Relaxed structures: P4/nmm LaOCl(001) on R-3m NaYS2(10-14)

2 cells of LaOCl(001) on 1 of NaYS2(10-14), with [100] along [1-210]; the film is strained by −2.5% and −3.4% in the plane and +3.7% along its normal. The learned potential PET-MAD placed the film on the substrate, for up to three pairs of terminations. DFT then relaxed up to 6 Å on each side of the interface, with the rest of the substrate held and the rest of the film rigid, and the same atoms of each slab alone.

The interface (12 Cl, 12 La, 7 Na, 12 O, 14 S and 7 Y atoms), relaxed in r2SCAN+rVV10:
64
Lattice="3.9587 0 0 0 7.9919 0 0 0 53.76" pbc="T T F"
S 1.982 6.346 7.279
Na 0.003 4.247 7.4
S 1.98 2.053 7.477
Y 0.002 0.126 7.562
S 0 0.292 10.203
Y 1.979 2.21 10.207
Na 1.978 6.169 10.196
S 3.958 4.085 10.298
Na 0 0.148 13.039
S 1.979 2.248 12.968
Y 0 4.144 13.039
S 1.979 6.041 13.11
S 0 4.208 15.78
S 0 0.01 15.922
Na 1.979 2.109 15.851
Y 1.979 6.105 15.851
S 1.979 6.169 18.593
Y 0 0.074 18.663
S 1.979 1.971 18.734
Na 0 4.07 18.663
S 0 0.134 21.397
Y 1.98 2.023 21.495
S 0 3.928 21.509
Na 1.98 6.034 21.518
S 1.98 2.123 24.231
Y 0.001 4.062 24.187
Na 3.958 7.939 24.202
S 1.979 5.855 24.498
Cl 0.001 3.859 26.921
Cl 0 7.959 26.88
La 1.978 1.888 28.22
La 1.976 5.925 28.153
O 1.982 3.918 29.443
O 0.003 5.91 29.431
O 0.003 1.906 29.491
O 1.981 7.895 29.472
La 0.001 3.921 30.715
La 0.001 7.892 30.735
Cl 1.978 1.91 32.105
Cl 1.978 5.906 32.105
Cl 3.957 3.908 33.968
Cl 3.957 7.904 33.968
La 1.977 1.91 35.338
La 1.977 5.906 35.338
O 3.957 1.91 36.609
O 1.978 3.908 36.604
O 3.957 5.906 36.609
O 1.978 7.904 36.604
La 3.957 3.908 37.875
La 3.957 7.904 37.875
Cl 1.978 1.91 39.246
Cl 1.978 5.906 39.246
Cl 3.957 3.908 41.109
Cl 3.957 7.904 41.109
La 1.981 1.912 42.494
La 1.981 5.907 42.494
O 0.004 1.912 43.76
O 1.982 3.908 43.757
O 0.004 5.908 43.76
O 1.982 7.904 43.757
La 0 3.908 45.026
La 0 7.904 45.026
Cl 1.977 1.913 46.481
Cl 1.977 5.909 46.481

The strained slab of P4/nmm LaOCl(001) alone (12 Cl, 12 La and 12 O atoms), relaxed in r2SCAN+rVV10:
36
Lattice="3.9587 0 0 0 7.9919 0 0 0 33.6" pbc="T T F"
Cl 3.957 3.908 6.924
Cl 3.957 7.904 6.924
La 1.978 1.91 8.382
La 1.978 5.906 8.382
O 1.98 3.909 9.646
O 1.98 7.904 9.646
O 0.001 1.91 9.651
O 0.001 5.906 9.651
La 0 3.909 10.914
La 0 7.904 10.914
Cl 1.978 1.91 12.3
Cl 1.978 5.906 12.3
Cl 3.957 3.908 14.163
Cl 3.957 7.904 14.163
La 1.977 1.91 15.533
La 1.977 5.906 15.533
O 3.957 1.91 16.804
O 1.978 3.908 16.799
O 3.957 5.906 16.804
O 1.978 7.904 16.799
La 3.957 3.908 18.07
La 3.957 7.904 18.07
Cl 1.978 1.91 19.441
Cl 1.978 5.906 19.441
Cl 3.957 3.908 21.304
Cl 3.957 7.904 21.304
La 1.981 1.912 22.689
La 1.981 5.907 22.689
O 0.004 1.912 23.955
O 1.982 3.908 23.952
O 0.004 5.908 23.955
O 1.982 7.904 23.952
La 0 3.908 25.221
La 0 7.904 25.221
Cl 1.977 1.913 26.676
Cl 1.977 5.909 26.676
